Relaxed crystal structures

Sr5Ag2O8 (I4/mmm), relaxed in r2SCAN:
{"group": "I4/mmm", "cell": {"a": 8.317, "c": 6.498}, "sites": [["Ag", "4d", 0, 0.5, 0.25], ["Sr", "2a", 0, 0, 0], ["Sr", "8h", 0.2772, 0.2772, 0], ["O", "16n", 0, 0.2573, 0.238]]}

Sr5Ag2O8 (Immm), relaxed in r2SCAN:
{"group": "Immm", "cell": {"a": 3.448, "b": 5.987, "c": 23.509}, "sites": [["Ag", "4i", 0, 0, 0.1247], ["Sr", "2b", 0, 0.5, 0.5], ["Sr", "4i", 0, 0, 0.3895], ["Sr", "4j", 0.5, 0, 0.2354], ["O", "8l", 0, 0.2326, 0.0654], ["O", "8l", 0, 0.2397, 0.1863]]}

Mg3HgTe4 (I-42m), relaxed in r2SCAN:
{"group": "I-42m", "cell": {"a": 6.49, "c": 12.982}, "sites": [["Hg", "2a", 0, 0, 0], ["Mg", "2b", 0, 0, 0.5], ["Mg", "4d", 0, 0.5, 0.25], ["Te", "8i", 0.2539, 0.2539, 0.1269]]}
